Relaxed structures from a DFT study of C substituting for Si at the coincidence interface of B20 CoSi(001) with O-terminated α-quartz SiO2(0001)

They can include metastable forms and reference structures, such as a clean host or a free molecule. Learned potentials proposed many of the starting structures, and made any amorphous part.

A periodic cell (CCo81O84Si115), relaxed in r2SCAN with the first 53 atoms held:
281
Lattice="8.7644 0 0 -4.3822 17.5288 0 0.4487 0.4788 22.386" pbc="T T T"
Si 4.961 2.106 0.055
Si 5.24 7.024 0.192
Co 1.742 8.999 0.379
Si 0.798 11.449 0.407
Si 0.875 2.585 0.453
Si -3.545 15.672 0.505
Si 0.904 15.664 0.513
Co 1.72 0.313 0.612
Co 6.08 4.742 0.554
Co 1.71 4.808 0.555
Si 0.775 6.864 0.585
Co 6.117 9.206 0.722
Co 1.696 13.531 0.729
Co 6.09 0.322 0.773
Co -2.66 13.545 0.801
Si -0.496 4.602 1.247
Si 8.269 0.207 1.279
Si -0.508 8.976 1.32
Si 3.877 13.313 1.329
Si 3.868 0.141 1.441
Co 3.057 2.437 1.383
Si 3.843 4.599 1.356
Co -1.408 6.84 1.446
Co 3.075 6.915 1.446
Si 3.875 9.056 1.356
Co -1.292 11.284 1.366
Si -0.504 13.457 1.439
Co 7.423 2.461 1.516
Co 2.893 11.208 1.535
Co -1.381 15.606 1.588
Co 3.031 15.618 1.562
Si 5.923 9.866 20.24
Si 1.779 1.91 20.289
Si 1.935 6.838 20.293
Si 1.665 12.05 20.29
Si -2.712 14.77 20.303
Si 1.408 17.558 20.334
Si 5.902 5.007 20.362
O 5.599 11.293 20.96
O 2.257 5.487 21.055
O 2.32 0.68 21.152
O 5.605 1.396 21.216
O 0.958 2.953 21.24
O -2.026 13.551 21.185
O 5.63 6.295 21.336
O 5.339 15.816 21.296
O 1.158 16.252 21.252
O 1.503 8 21.426
O 6.083 8.739 21.401
O 1.635 10.843 21.438
O 1.351 13.187 21.415
O 6.093 3.86 21.544
Si -2.283 12.115 22.076
Co 0.836 1.568 2.682
Co 5.189 1.593 2.731
Si 1.707 3.8 2.69
Si 6.035 3.795 2.654
Co 0.838 5.944 2.711
Co 5.182 5.954 2.687
Si 1.688 8.199 2.696
Si 6.039 8.173 2.733
Co 0.755 10.285 2.699
Co 5.195 10.335 2.798
Si -2.736 12.509 2.781
Si 1.66 12.564 2.796
Co 0.806 14.722 2.844
Co 5.153 14.708 2.783
Si -2.72 16.943 2.782
Si 1.685 16.939 2.811
Si -1.331 5.95 3.527
Si 3.064 5.978 3.544
Si -1.356 10.353 3.55
Si 3.052 1.587 3.556
Si 7.44 1.591 3.564
Co -0.405 3.726 3.596
Co 3.933 3.716 3.604
Co -0.444 8.094 3.623
Co 3.938 8.117 3.646
Si 3.042 10.355 3.592
Si -1.35 14.731 3.647
Si 3.043 14.729 3.636
Co -0.46 12.479 3.68
Co 3.912 12.476 3.697
Co -0.449 16.871 3.699
Co 3.946 16.883 3.67
Co 1.74 0.275 4.932
Co 6.132 0.266 4.932
Si 0.875 2.4 4.947
Si 5.254 2.399 4.938
Co 1.757 4.634 4.875
Co 6.127 4.628 4.858
Si 0.882 6.776 4.933
Si 5.253 6.763 4.927
Co 1.736 9.029 4.894
Co 6.099 9.02 4.907
Co -2.656 13.405 4.949
Si 0.857 11.161 4.973
Si 5.238 11.168 5.007
Co 1.732 13.401 4.977
Si -3.536 15.558 5.009
Si 0.869 15.563 5.04
Si -0.497 4.591 5.733
Si 3.888 4.571 5.742
Si -0.529 8.971 5.748
Si 3.861 0.21 5.836
Si 8.249 0.223 5.796
Co 3.011 2.421 5.829
Co 7.395 2.46 5.789
Co -1.377 6.807 5.772
Co 3.021 6.823 5.808
Si 3.865 8.978 5.788
Co -1.383 11.209 5.845
Si -0.511 13.371 5.823
Si 3.851 13.353 5.841
Co 2.971 11.225 5.879
Co -1.391 15.631 5.867
Co 2.997 15.61 5.887
Co 0.796 1.535 7.095
Co 5.194 1.522 7.063
Si 1.701 3.73 7.117
Co 0.844 5.894 7.071
Co 5.212 5.891 7.069
Si 1.711 8.124 7.147
Si 6.065 8.139 7.106
Co 0.822 10.23 7.069
Co 5.157 10.283 7.136
Co 0.84 14.686 7.144
Co 5.146 14.682 7.12
Si 6.092 3.718 7.168
Si -2.713 12.537 7.204
Si -2.708 16.916 7.229
Si 1.648 12.501 7.333
Si 1.677 16.947 7.288
Co 3.944 3.711 7.916
Si 3.064 5.935 7.935
Si -1.288 5.966 7.927
Co -0.44 8.067 7.93
Si -1.355 14.72 7.905
Si 7.389 1.549 7.95
Co -0.397 3.744 7.964
Si 2.991 10.321 7.999
Si -1.234 10.417 8.043
Co -0.54 12.557 8.004
Si 3.009 14.701 8.047
Co 3.891 16.931 7.982
Si 3.122 1.544 8.072
Co 3.92 8.069 8.065
Co 3.921 12.498 8.092
Co -0.417 16.884 8.144
Co 6.195 4.675 9.21
Co 6.164 9.043 9.177
Co 1.612 0.254 9.284
Co 1.739 4.619 9.258
Si 5.33 6.77 9.331
Co -2.658 13.412 9.335
Si 0.858 6.785 9.416
Co 1.799 8.894 9.405
Co 0.75 11.079 9.42
Si 0.828 2.361 9.52
Si 5.295 11.142 9.461
Co 1.884 16.03 9.485
Co 5.578 0.802 9.564
Co 1.704 13.376 9.561
Co 4.637 15.422 9.672
Co 7.301 2.584 9.885
Si 4.058 4.642 9.916
Si -0.472 9.092 9.976
Co -0.719 15.001 9.964
C -2.45 15.25 9.998
Co 3.094 2.465 10.086
Co -1.294 6.969 10.123
Co 3.02 11.113 10.064
Si -0.465 4.699 10.157
Co 3.013 6.663 10.214
Si 4.05 9.037 10.16
Si 3.482 17.626 10.222
Si -0.625 12.647 10.342
Si 3.913 13.325 10.3
Si -0.79 17.627 10.434
Si 1.588 14.794 11.288
Si 5.722 2.089 11.376
Si 1.93 5.094 11.406
Si 1.586 9.97 11.387
O 4.069 8.069 11.586
O 3.909 17.69 11.832
O 0.244 4.937 11.885
O -1.107 12.216 11.882
O 4.133 12.837 11.889
O 4.287 2.698 11.986
O 7.162 6.787 11.982
O 0.115 15.027 12.039
O -1.076 17.286 12.056
O 0.116 9.934 12.176
O 2.518 14.739 12.641
O 6.557 1.89 12.786
O 2.57 4.494 12.772
O 2.478 9.716 12.757
Si -0.654 5.966 12.928
Si -0.548 11.182 12.999
Si 7.911 1.038 13.135
Si 3.616 8.613 13.073
Si -0.483 16.159 13.063
Si 3.642 13.704 13.174
Si 3.686 3.455 13.313
O 0.365 2.001 13.607
O 0.485 6.833 13.673
O 4.832 9.319 13.822
O 4.868 14.533 13.769
O 0.543 11.982 13.874
O 0.652 16.872 13.944
O 7.388 4.986 13.984
O 3.023 7.418 13.978
O -1.626 10.487 13.952
O 4.827 4.276 14.068
O -1.482 15.382 14.057
O 2.946 2.37 14.231
O 3.039 12.732 14.309
O 3.163 17.592 14.37
Si 1.459 2.067 14.809
Si 1.644 7.075 14.766
Si 6.037 9.697 14.812
Si -2.705 14.668 14.833
Si 6.156 4.58 14.938
Si 1.675 12.218 15
Si 1.782 17.128 15.065
O 1.503 0.634 15.519
O 6.576 8.339 15.518
O -2.362 13.207 15.463
O 1.869 5.749 15.64
O 6.547 3.246 15.748
O 1.217 8.309 15.713
O 2.017 10.831 15.738
O 2.099 15.756 15.842
O 1.101 3.229 15.869
O 5.839 5.81 15.934
O 5.55 10.719 15.96
O 5.642 0.761 16.065
O 1.138 13.31 16.069
O -3.167 15.589 16.064
Si 6.116 7.241 16.628
Si 1.492 9.602 16.634
Si 5.904 12.159 16.604
Si 1.439 4.584 16.676
Si -3.059 17.069 16.684
Si 6.004 2.152 16.814
Si 1.504 14.672 16.875
O 4.733 7.723 17.315
O 0.106 10.027 17.346
O 4.536 12.639 17.314
O 4.681 2.735 17.521
O 0.09 4.991 17.464
O 0.172 15.279 17.546
O 4.325 17.287 17.495
O -1.73 17.163 17.593
O 2.679 4.423 17.69
O 7.278 7.085 17.744
O 2.622 9.28 17.731
O -1.668 11.976 17.693
O 7.178 1.905 17.889
O 2.626 14.349 17.992
Si 3.819 8.459 18.423
Si -0.635 10.968 18.425
Si 3.771 3.594 18.542
Si -0.543 6.022 18.535
Si 3.785 13.37 18.541
Si -0.664 16.325 18.465
Si 8.156 0.821 18.588
O 0.705 1.553 19.131
O 0.343 17.412 19.119
O 4.725 9.517 19.242
O 0.461 11.841 19.239
O 4.736 4.638 19.339
O 0.647 6.795 19.289
O 4.905 14.192 19.34
O 3.203 7.388 19.445
O -1.442 10.007 19.448
O 3.051 12.271 19.501
O -1.488 15.421 19.508
O 3.049 2.628 19.58
O 7.291 5.202 19.581
O 2.911 17.585 19.724

A periodic cell (CCo81O84Si115, net moment 24.3 μB), relaxed in r2SCAN with the first 53 atoms held:
281
Lattice="8.7644 0 0 -4.3822 17.5288 0 0.4487 0.4788 22.386" pbc="T T T"
Si 4.961 2.106 0.055
Si 5.24 7.024 0.192
Co 1.742 8.999 0.379
Si 0.798 11.449 0.407
Si 0.875 2.585 0.453
Si -3.545 15.672 0.505
Si 0.904 15.664 0.513
Co 1.72 0.313 0.612
Co 6.08 4.742 0.554
Co 1.71 4.808 0.555
Si 0.775 6.864 0.585
Co 6.117 9.206 0.722
Co 1.696 13.531 0.729
Co 6.09 0.322 0.773
Co -2.66 13.545 0.801
Si -0.496 4.602 1.247
Si 8.269 0.207 1.279
Si -0.508 8.976 1.32
Si 3.877 13.313 1.329
Si 3.868 0.141 1.441
Co 3.057 2.437 1.383
Si 3.843 4.599 1.356
Co -1.408 6.84 1.446
Co 3.075 6.915 1.446
Si 3.875 9.056 1.356
Co -1.292 11.284 1.366
Si -0.504 13.457 1.439
Co 7.423 2.461 1.516
Co 2.893 11.208 1.535
Co -1.381 15.606 1.588
Co 3.031 15.618 1.562
Si 5.923 9.866 20.24
Si 1.779 1.91 20.289
Si 1.935 6.838 20.293
Si 1.665 12.05 20.29
Si -2.712 14.77 20.303
Si 1.408 17.558 20.334
Si 5.902 5.007 20.362
O 5.599 11.293 20.96
O 2.257 5.487 21.055
O 2.32 0.68 21.152
O 5.605 1.396 21.216
O 0.958 2.953 21.24
O -2.026 13.551 21.185
O 5.63 6.295 21.336
O 5.339 15.816 21.296
O 1.158 16.252 21.252
O 1.503 8 21.426
O 6.083 8.739 21.401
O 1.635 10.843 21.438
O 1.351 13.187 21.415
O 6.093 3.86 21.544
Si -2.283 12.115 22.076
Co 0.813 1.558 2.7
Si 1.702 3.8 2.691
Si 6.031 3.773 2.679
Co 0.807 5.927 2.729
Co 5.17 5.917 2.714
Si 1.686 8.174 2.707
Si 6.026 8.151 2.746
Co 0.768 10.278 2.667
Co 5.179 1.572 2.753
Co 5.171 10.335 2.795
Si -2.744 12.511 2.776
Si 1.653 12.558 2.796
Co 5.143 14.704 2.803
Si -2.728 16.942 2.784
Si 1.679 16.927 2.803
Co 0.785 14.709 2.859
Si -1.338 5.963 3.532
Si -1.37 10.348 3.537
Si 3.033 1.592 3.56
Si 7.434 1.589 3.566
Co -0.421 3.713 3.639
Co 3.931 3.717 3.618
Si 3.043 5.975 3.551
Co -0.44 8.109 3.63
Co 3.926 8.107 3.646
Si 3.028 10.343 3.586
Si 3.029 14.73 3.628
Co -0.445 12.469 3.682
Co 3.892 12.481 3.719
Si -1.364 14.73 3.65
Co -0.439 16.875 3.715
Co 3.922 16.872 3.715
Co 1.715 0.274 4.933
Co 6.133 0.28 4.931
Si 5.232 2.415 4.948
Co 1.736 4.642 4.881
Co 6.127 4.631 4.851
Si 0.86 6.778 4.948
Si 5.235 6.769 4.943
Co 1.715 9.048 4.892
Co 6.083 9.017 4.905
Co -2.68 13.408 4.941
Si 0.87 2.404 4.972
Si 0.828 11.154 4.989
Si 5.228 11.162 4.996
Co 1.725 13.422 4.981
Si -3.541 15.552 5.019
Si 0.839 15.564 5.068
Si 3.829 0.216 5.839
Si 8.243 0.233 5.845
Co 3.005 2.443 5.829
Co 7.362 2.474 5.797
Si -0.502 4.617 5.752
Si 3.868 4.593 5.754
Co -1.389 6.82 5.78
Co 2.994 6.834 5.812
Si -0.544 8.978 5.759
Si 3.844 8.966 5.79
Co -1.399 11.199 5.836
Si -0.543 13.36 5.828
Co 2.941 11.242 5.887
Si 3.835 13.364 5.856
Co -1.406 15.627 5.892
Co 2.95 15.648 5.943
Co 0.768 1.548 7.138
Co 5.196 1.52 7.052
Si 1.697 3.76 7.132
Co 0.842 5.916 7.097
Co 5.189 5.9 7.077
Si 6.043 8.137 7.115
Co 0.82 10.236 7.08
Co 5.108 10.285 7.124
Co 5.106 14.683 7.132
Si 6.084 3.748 7.198
Si 1.7 8.136 7.171
Si -2.744 12.507 7.161
Co 0.786 14.671 7.193
Si -2.78 16.912 7.24
Si 1.64 12.498 7.367
Si 1.659 16.96 7.352
Co -0.415 3.797 7.948
Si 7.462 5.99 7.94
Co -0.452 8.089 7.944
Si -1.455 14.672 7.933
Si 3.152 1.622 8.023
Si 7.357 1.604 7.965
Co 3.937 3.739 7.956
Si 3.044 5.965 7.951
Si 2.967 10.336 8.04
Si -1.252 10.385 8.019
Co -0.529 12.531 8.029
Co 3.893 8.1 8.087
Co 3.892 12.456 8.068
Co -0.509 16.872 8.111
Si 3.07 14.79 8.178
Co 3.87 16.949 8.158
Co 6.182 4.713 9.245
Co 6.138 9.053 9.177
Co 1.757 0.418 9.286
Co 1.742 4.632 9.305
Si 5.316 6.82 9.343
Co -2.714 13.294 9.258
Co 1.76 8.946 9.428
Si 0.765 2.485 9.527
Si 0.835 6.814 9.45
Co 0.716 11.136 9.483
Si 5.281 11.131 9.459
Co 1.781 13.476 9.508
Co 1.568 16.026 9.541
Co 5.693 0.783 9.606
Co -3.541 15.507 9.678
C -1.817 16.36 9.771
Co 7.278 2.696 9.892
Si 4.058 4.739 9.925
Si -0.515 9.067 10.011
Co -0.634 14.979 9.983
Co -1.318 6.969 10.138
Si 8.105 0.48 10.218
Co 3.09 2.479 10.207
Si -0.467 4.74 10.212
Co 2.99 6.715 10.237
Si 4.038 9.066 10.188
Co 2.997 11.167 10.169
Si 4.028 13.329 10.281
Si -0.927 12.569 10.369
Si -0.589 17.563 10.606
Si 5.833 2.163 11.419
Si 1.93 5.154 11.446
Si 1.495 14.704 11.352
Si 1.588 9.972 11.458
O 4.064 8.08 11.602
O 3.968 17.691 11.834
O 0.256 4.986 11.931
O 4.081 12.769 11.876
O 4.353 2.796 11.959
O 7.125 6.787 12.018
O -1.217 12.174 11.957
O 0.064 14.902 12.182
O -0.911 17.307 12.23
O 0.128 9.966 12.252
O 2.536 14.721 12.618
O 2.6 4.543 12.797
O 2.48 9.691 12.822
O 6.543 1.804 12.862
Si -0.657 6.009 12.963
Si 3.634 8.601 13.105
Si -0.562 11.193 13.066
Si 7.938 1.001 13.164
Si 3.639 13.665 13.161
Si -0.436 16.096 13.198
Si 3.717 3.495 13.313
O 0.373 1.997 13.622
O 0.49 6.891 13.682
O 4.885 14.489 13.73
O 4.866 9.307 13.828
O 0.522 12.049 13.896
O 7.419 5.024 14.04
O 3.051 7.402 14.014
O 4.859 4.284 14.092
O -1.591 10.485 14.059
O 0.737 16.702 14.093
O 2.964 2.381 14.188
O -1.51 15.397 14.159
O 3.037 12.725 14.318
O 3.238 17.523 14.385
Si 1.493 2.061 14.802
Si 1.653 7.082 14.782
Si 6.039 9.683 14.858
Si -2.752 14.655 14.864
Si 6.179 4.591 14.973
Si 1.667 12.239 15.019
Si 1.882 17.084 15.148
O 1.555 0.618 15.494
O -2.409 13.197 15.495
O 1.846 5.738 15.634
O 6.578 8.324 15.555
O 1.239 8.307 15.743
O 1.988 10.843 15.745
O 6.575 3.253 15.77
O 1.138 3.206 15.882
O 5.827 5.801 15.979
O 5.512 10.697 15.998
O 2.239 15.759 15.984
O 5.724 0.759 16.086
O 1.161 13.34 16.089
O -3.259 15.587 16.07
Si 5.87 12.141 16.632
Si 1.435 4.577 16.68
Si 6.106 7.234 16.663
Si 1.485 9.613 16.65
Si -3.079 17.073 16.668
Si 6.016 2.166 16.833
Si 1.526 14.675 16.936
O 4.716 7.728 17.323
O 4.5 12.628 17.333
O 0.092 10.027 17.354
O 4.66 2.734 17.494
O 0.077 4.976 17.459
O 0.172 15.302 17.537
O 4.303 17.358 17.454
O -1.76 17.141 17.595
O 2.675 4.439 17.699
O -1.692 11.969 17.712
O 7.265 7.077 17.78
O 2.618 9.312 17.75
O 7.157 1.955 17.951
O 2.577 14.307 18.104
Si 3.811 8.474 18.43
Si -0.638 10.974 18.434
Si 3.769 3.596 18.535
Si -0.541 6.008 18.543
Si -0.674 16.33 18.467
Si 8.145 0.846 18.595
Si 3.778 13.346 18.583
O 0.703 1.554 19.138
O 0.33 17.418 19.125
O 4.732 9.531 19.234
O 0.471 11.858 19.221
O 4.75 4.634 19.323
O 0.662 6.782 19.27
O 4.91 14.184 19.342
O 3.204 7.404 19.456
O -1.431 10.015 19.469
O 3.079 12.232 19.545
O -1.484 15.416 19.511
O 3.047 2.63 19.574
O 7.306 5.193 19.603
O 2.908 17.576 19.714

A periodic cell (CCo81O84Si115, net moment 2 μB), relaxed in r2SCAN with the first 53 atoms held:
281
Lattice="8.7644 0 0 -4.3822 17.5288 0 0.4487 0.4788 22.386" pbc="T T T"
Si 4.961 2.106 0.055
Si 5.24 7.024 0.192
Co 1.742 8.999 0.379
Si 0.798 11.449 0.407
Si 0.875 2.585 0.453
Si -3.545 15.672 0.505
Si 0.904 15.664 0.513
Co 1.72 0.313 0.612
Co 6.08 4.742 0.554
Co 1.71 4.808 0.555
Si 0.775 6.864 0.585
Co 6.117 9.206 0.722
Co 1.696 13.531 0.729
Co 6.09 0.322 0.773
Co -2.66 13.545 0.801
Si -0.496 4.602 1.247
Si 8.269 0.207 1.279
Si -0.508 8.976 1.32
Si 3.877 13.313 1.329
Si 3.868 0.141 1.441
Co 3.057 2.437 1.383
Si 3.843 4.599 1.356
Co -1.408 6.84 1.446
Co 3.075 6.915 1.446
Si 3.875 9.056 1.356
Co -1.292 11.284 1.366
Si -0.504 13.457 1.439
Co 7.423 2.461 1.516
Co 2.893 11.208 1.535
Co -1.381 15.606 1.588
Co 3.031 15.618 1.562
Si 5.923 9.866 20.24
Si 1.779 1.91 20.289
Si 1.935 6.838 20.293
Si 1.665 12.05 20.29
Si -2.712 14.77 20.303
Si 1.408 17.558 20.334
Si 5.902 5.007 20.362
O 5.599 11.293 20.96
O 2.257 5.487 21.055
O 2.32 0.68 21.152
O 5.605 1.396 21.216
O 0.958 2.953 21.24
O -2.026 13.551 21.185
O 5.63 6.295 21.336
O 5.339 15.816 21.296
O 1.158 16.252 21.252
O 1.503 8 21.426
O 6.083 8.739 21.401
O 1.635 10.843 21.438
O 1.351 13.187 21.415
O 6.093 3.86 21.544
Si -2.283 12.115 22.076
Co 0.815 1.569 2.694
Co 5.186 1.58 2.741
Si 1.704 3.808 2.69
Si 6.038 3.781 2.686
Co 0.797 5.934 2.734
Co 5.172 5.921 2.716
Si 1.695 8.183 2.713
Si 6.032 8.164 2.737
Co 0.773 10.283 2.673
Co 5.192 10.333 2.799
Si -2.731 12.512 2.773
Si 1.675 12.568 2.815
Co 0.795 14.712 2.849
Co 5.157 14.704 2.801
Si -2.718 16.948 2.774
Si 1.695 16.935 2.809
Si 3.043 1.6 3.548
Si -1.345 5.968 3.54
Si 3.047 5.985 3.55
Si -1.358 10.36 3.541
Si 7.437 1.59 3.571
Co -0.421 3.729 3.632
Co 3.936 3.724 3.616
Co -0.445 8.111 3.641
Si 3.047 10.357 3.595
Si -1.347 14.739 3.646
Si 3.044 14.733 3.633
Co 3.94 8.114 3.654
Co -0.441 12.472 3.691
Co 3.928 12.498 3.693
Co -0.431 16.874 3.713
Co 3.949 16.891 3.679
Co 1.738 0.29 4.916
Co 6.115 0.285 4.933
Si 5.242 2.419 4.945
Co 6.12 4.641 4.863
Co 1.733 4.659 4.875
Si 5.241 6.779 4.949
Co 6.105 9.036 4.91
Co 1.719 9.052 4.901
Co -2.642 13.419 4.936
Si 0.864 2.417 4.957
Si 0.865 6.794 4.959
Si 0.864 11.184 5.006
Si 5.245 11.184 4.995
Co 1.719 13.426 4.988
Si -3.522 15.57 5.003
Si 0.857 15.562 5.075
Si 3.853 0.23 5.827
Si 8.254 0.24 5.804
Co 3.006 2.465 5.799
Co 7.367 2.485 5.791
Si -0.511 4.622 5.758
Si 3.869 4.606 5.754
Co -1.391 6.847 5.795
Co 3 6.851 5.825
Si -0.523 9.003 5.778
Si 3.855 8.989 5.795
Si 3.859 13.374 5.829
Co -1.374 11.241 5.86
Co 2.979 11.246 5.88
Si -0.494 13.398 5.851
Co 2.989 15.634 5.877
Co -1.38 15.651 5.887
Co 5.182 1.53 7.06
Co 0.808 1.562 7.103
Si 1.68 3.773 7.123
Co 0.821 5.923 7.104
Co 5.183 5.906 7.087
Si 6.05 8.151 7.138
Co 0.815 10.283 7.125
Co 5.159 10.3 7.123
Co 5.174 14.695 7.114
Si 6.08 3.732 7.224
Si 1.687 8.148 7.175
Si -2.697 12.557 7.21
Si -2.736 16.914 7.249
Co 0.825 14.705 7.262
Si 1.652 16.953 7.318
Si 1.692 12.525 7.408
Si 7.369 1.543 7.921
Si 3.074 1.639 7.938
Co 3.918 3.741 7.958
Co -0.428 3.785 7.963
Si 3.02 5.965 7.96
Si 7.452 6.005 7.96
Co -0.451 8.119 7.967
Si 3.007 10.334 7.986
Si -1.258 10.414 8.039
Co 3.973 12.485 8.03
Co -0.526 12.565 8.029
Si -1.42 14.732 7.95
Si 3.094 14.775 8.007
Co 3.9 16.968 8.002
Co 3.895 8.094 8.081
Co -0.505 16.868 8.274
Co 6.129 9.078 9.199
Co 1.73 0.353 9.297
Co 1.715 4.608 9.308
Co 6.153 4.723 9.257
Si 5.299 6.827 9.362
Co 1.742 8.979 9.389
Co -2.664 13.429 9.365
Si 0.697 2.394 9.507
Si 0.817 6.825 9.467
Si 5.262 11.161 9.481
Co 2.099 13.513 9.539
Co 1.936 16.154 9.501
Co 0.664 11.213 9.573
C 3.558 0.585 9.713
Co 5.415 0.8 9.653
Co 7.192 2.614 9.824
Co -0.165 14.474 9.799
Co 4.509 15.439 9.819
Si 4.021 4.734 9.931
Si -0.519 9.114 10.046
Co 2.985 11.159 10.027
Co 3.049 2.401 10.142
Co -1.335 6.99 10.143
Si 7.916 0.305 10.187
Si -0.51 4.72 10.183
Co 2.954 6.706 10.248
Si 4.008 9.085 10.171
Si -2.03 15.925 10.384
Si -1.087 12.331 10.458
Si 4.137 13.13 10.506
Si 1.776 14.854 11.304
Si 5.741 2.236 11.401
Si 1.859 5.135 11.447
Si 1.567 10.056 11.442
O 4.014 8.092 11.582
O 3.886 17.758 11.816
O 4.246 2.778 11.945
O 0.166 4.942 11.91
O 7.075 6.79 12.015
O -1.666 16.297 11.98
O -1.372 12.028 12.062
O 4.317 12.869 12.136
O 0.301 14.711 12.069
O 0.122 9.898 12.281
O 2.742 14.899 12.624
O 6.494 1.938 12.824
O 2.491 4.496 12.805
O 2.503 9.771 12.778
Si -0.747 5.963 12.957
Si -0.565 15.719 13.027
Si 7.816 1.024 13.147
Si 3.583 8.614 13.085
Si -0.609 11.08 13.134
Si 3.601 3.439 13.314
Si 3.705 13.791 13.311
O 0.259 1.948 13.703
O 0.404 6.806 13.712
O 0.409 16.814 13.744
O 4.829 9.256 13.848
O 0.471 11.983 13.916
O 7.286 4.966 13.995
O 2.952 7.408 13.953
O 4.883 14.608 14.015
O 2.866 2.273 14.138
O 4.728 4.218 14.127
O -1.572 10.328 14.157
O -1.268 14.886 14.209
O 2.958 17.506 14.274
O 2.926 12.861 14.373
Si 1.423 1.973 14.83
Si 1.593 7.043 14.772
Si 6.011 9.541 14.896
Si 1.542 17.054 14.908
Si 6.09 4.485 14.961
Si 1.609 12.214 15.037
Si -2.616 14.476 14.987
O 1.464 0.516 15.506
O 6.526 8.136 15.508
O -2.454 12.957 15.502
O 1.825 5.702 15.627
O 6.513 3.114 15.687
O 1.199 8.273 15.735
O 2.001 10.8 15.704
O 1.856 15.674 15.684
O 5.447 0.689 15.939
O 1.155 3.142 15.908
O 5.785 5.643 16.045
O 5.502 10.498 16.098
O 1.046 13.219 16.177
O -2.894 15.46 16.226
Si 1.499 9.58 16.628
Si 5.955 2.014 16.741
Si 1.463 4.528 16.679
Si 6.088 7.098 16.673
Si 5.84 11.966 16.687
Si -2.974 16.989 16.727
Si 1.45 14.637 16.855
O 4.734 7.638 17.364
O 0.127 9.998 17.372
O 4.491 12.521 17.359
O 4.717 2.658 17.545
O 0.126 4.899 17.508
O 2.746 4.402 17.643
O 0.184 15.253 17.626
O 4.42 17.138 17.569
O -1.651 17.24 17.608
O 7.183 1.683 17.729
O 7.288 6.992 17.748
O 2.657 9.268 17.698
O -1.716 11.879 17.761
O 2.687 14.387 17.875
Si 3.833 8.449 18.426
Si 3.804 3.562 18.526
Si -0.516 5.958 18.55
Si -0.621 10.92 18.461
Si 3.783 13.385 18.52
Si -0.647 16.34 18.49
Si 8.185 0.729 18.573
O 0.682 1.546 19.134
O 0.36 17.433 19.12
O 4.745 9.53 19.214
O 0.462 11.835 19.24
O 4.762 4.621 19.316
O 0.669 6.772 19.264
O 4.92 14.196 19.31
O 3.208 7.415 19.475
O -1.408 9.963 19.5
O 3.032 12.328 19.506
O -1.502 15.459 19.523
O 3.039 2.634 19.57
O 7.32 5.173 19.622
O 2.919 17.565 19.738
